Relaxed surfaces of AlCo2Si3 (Pn-3m)

Miller indices refer to the conventional cell with roughly a = 5.4 Å. A slab's termination, or an adsorbate's site, needn't be the most stable one. Unless it was free, the lattice is the bulk crystal's, which may come from another functional.

A (111) slab (8 Al, 16 Co and 24 Si atoms), relaxed in r2SCAN:
48
Lattice="7.6139 0 0 3.8069 6.5938 0 0 0 24.8992" pbc="T T F"
Al 3.807 2.198 7.041
Si 7.614 2.182 7.233
Si 5.696 5.503 7.233
Si 9.531 5.503 7.233
Co 0 0 7.762
Co 3.807 0.007 7.836
Co 1.909 3.294 7.836
Co 5.705 3.294 7.836
Si 1.906 1.1 8.577
Si 5.708 1.1 8.577
Si 3.807 4.393 8.577
Al 7.614 4.396 8.59
Al 0 0 10.094
Si 5.716 3.3 10.145
Si 9.511 3.3 10.145
Si 7.614 6.587 10.145
Co 1.898 1.096 10.905
Co 5.716 1.096 10.905
Co 3.807 4.403 10.905
Co 7.614 4.396 10.92
Si 7.614 2.204 11.645
Si 5.716 5.492 11.645
Si 9.512 5.492 11.645
Al 3.807 2.198 11.655
Al 7.614 4.396 13.244
Si 1.909 1.102 13.254
Si 5.705 1.102 13.254
Si 3.807 4.389 13.254
Co 3.807 2.198 13.98
Co 7.614 2.191 13.994
Co 5.704 5.498 13.994
Co 9.523 5.498 13.994
Al 0 0 14.805
Si 3.807 0.007 14.755
Si 1.909 3.293 14.755
Si 5.704 3.293 14.755
Al 3.807 2.198 16.309
Si 7.614 2.201 16.322
Si 5.713 5.493 16.322
Si 9.515 5.493 16.322
Co 0 0 17.138
Co 5.716 3.3 17.063
Co 9.512 3.3 17.063
Co 7.614 6.587 17.063
Si 1.889 1.091 17.666
Si 5.724 1.091 17.666
Si 3.807 4.412 17.666
Al 7.614 4.396 17.858

A (221) slab (12 Al, 24 Co and 36 Si atoms), relaxed in r2SCAN with the first 28 atoms held:
72
Lattice="7.6139 0 0 3.8069 11.4208 0 0 0 24.7876" pbc="T T F"
Si 3.807 1.269 10.599
Al 7.614 1.269 10.599
Si 5.71 6.979 10.599
Si 9.517 6.979 10.599
Co 1.903 2.538 11.048
Co 5.71 2.538 11.048
Al 3.807 3.807 11.497
Si 7.614 3.807 11.497
Si 5.71 9.517 11.497
Si 9.517 9.517 11.497
Co 3.807 10.786 11.945
Co 7.614 10.786 11.945
Si 1.903 0.634 12.394
Si 5.71 0.634 12.394
Si 3.807 6.345 12.394
Al 7.614 6.345 12.394
Co 5.71 7.614 12.842
Co 9.517 7.614 12.842
Si 1.903 3.172 13.291
Si 5.71 3.172 13.291
Al 3.807 8.883 13.291
Si 7.614 8.883 13.291
Co 3.807 4.441 13.74
Co 7.614 4.441 13.74
Si 0 0 14.188
Al 3.807 0 14.188
Si 1.903 5.71 14.188
Si 5.71 5.71 14.188
Al 3.807 2.499 7.041
Si 7.614 2.598 7.261
Co 1.903 3.812 7.505
Co 5.711 3.812 7.504
Al 7.614 5.177 7.902
Si 3.806 4.952 8.023
Si 5.675 10.859 8.118
Si 9.554 10.859 8.119
Co 3.807 0.627 8.396
Co 7.614 0.651 8.366
Si 1.913 1.918 8.8
Si 5.701 1.919 8.801
Al 3.807 7.615 8.756
Si 7.615 7.648 8.95
Co 5.706 8.881 9.276
Co 9.523 8.881 9.276
Si 1.89 4.45 9.705
Si 5.723 4.451 9.705
Si 3.808 10.135 9.699
Al 7.615 10.134 9.707
Co 3.807 5.733 10.137
Co 7.614 5.7 10.161
Co 1.906 1.264 14.646
Co 5.708 1.265 14.646
Si 3.807 2.545 15.092
Al 7.615 2.544 15.108
Si 5.715 8.248 15.072
Si 9.511 8.249 15.073
Co 7.614 9.528 15.545
Co 3.806 9.541 15.559
Si 5.693 10.702 15.85
Si 9.535 10.703 15.851
Al 3.807 5.029 16.019
Si 7.614 5.049 15.99
Co 5.723 6.337 16.387
Co 9.504 6.337 16.386
Si 3.806 7.579 16.653
Si 1.93 1.991 16.789
Si 5.684 1.991 16.789
Al 7.613 7.612 16.877
Co 3.807 3.088 17.358
Co 7.614 3.146 17.38
Si 1.866 4.445 17.607
Si 5.748 4.444 17.606

A (110) slab (6 Al, 12 Co and 18 Si atoms), relaxed in r2SCAN with the first 12 atoms held:
36
Lattice="5.3838 0 0 0 7.6139 0 0 0 23.5373" pbc="T T F"
Si 0 0 10.817
Al 2.692 0 10.817
Co 4.038 1.903 10.817
Al 0 3.807 10.817
Si 2.692 3.807 10.817
Co 4.038 5.71 10.817
Co 1.346 0 12.72
Si 0 1.903 12.72
Si 2.692 1.903 12.72
Co 1.346 3.807 12.72
Si 0 5.71 12.72
Si 2.692 5.71 12.72
Al 0.057 0 6.983
Al 2.635 3.807 6.983
Co 4.038 1.903 7.052
Co 4.038 5.71 7.052
Si 2.799 0 7.173
Si 5.277 3.807 7.173
Co 1.341 0 8.904
Si 2.697 1.915 8.911
Si 5.379 1.892 8.911
Co 1.351 3.807 8.904
Si 2.697 5.699 8.911
Si 5.379 5.722 8.911
Si 2.681 0 14.631
Co 4.038 1.903 14.635
Si 0.011 3.807 14.631
Co 4.038 5.71 14.635
Al 0.03 0 14.657
Al 2.662 3.807 14.657
Si 0.057 1.926 16.413
Si 2.634 1.88 16.413
Si 0.057 5.687 16.413
Si 2.634 5.733 16.413
Co 1.386 0 16.588
Co 1.305 3.807 16.588

A (211) slab (10 Al, 20 Co and 30 Si atoms), relaxed in r2SCAN:
60
Lattice="7.6139 0 0 0 9.325 0 0 0 25.0097" pbc="T T F"
Co 1.713 8.456 7.206
Si 1.889 1.359 7.292
Si 5.712 1.636 7.256
Co 3.799 2.221 8.118
Co 0.004 2.269 8.064
Al 3.835 4.591 8.094
Al 3.847 9.215 8.11
Si 7.606 4.522 8.247
Si 7.541 9.31 8.197
Si 1.917 3.084 9.203
Co 1.912 5.414 9.154
Co 5.717 5.419 9.212
Si 5.705 3.105 9.255
Si 1.952 7.712 9.277
Si 5.707 7.699 9.251
Si 3.819 1.52 10.312
Al 0.007 1.553 10.303
Al 0.02 6.18 10.298
Si 3.806 6.17 10.299
Co 0.001 8.517 10.319
Co 3.835 8.516 10.321
Si 5.722 0.002 11.386
Co 1.917 2.317 11.402
Co 5.719 2.329 11.427
Si 1.913 4.657 11.375
Si 5.717 4.665 11.41
Si 1.916 9.311 11.384
Si 0.02 3.124 12.471
Al 3.808 3.12 12.488
Co 0.014 5.44 12.505
Co 3.8 5.44 12.505
Si 0.02 7.755 12.539
Al 3.808 7.76 12.522
Si 1.916 1.568 13.625
Si 5.722 1.552 13.624
Si 1.913 6.222 13.635
Si 5.717 6.214 13.6
Co 1.917 8.562 13.608
Co 5.719 8.55 13.583
Al 0.007 0.001 14.707
Si 3.819 0.034 14.697
Co 0.001 2.362 14.691
Co 3.835 2.363 14.688
Al 0.02 4.699 14.711
Si 3.806 4.709 14.711
Si 1.952 3.167 15.733
Si 5.707 3.18 15.758
Co 5.717 5.461 15.798
Si 1.917 7.795 15.807
Si 5.705 7.774 15.754
Co 1.912 5.466 15.856
Si 7.541 1.569 16.813
Si 7.606 6.357 16.763
Al 3.847 1.664 16.899
Al 3.835 6.289 16.916
Co 0.004 8.61 16.946
Co 3.799 8.658 16.892
Si 1.889 0.195 17.718
Co 1.713 2.423 17.804
Si 5.712 9.243 17.753
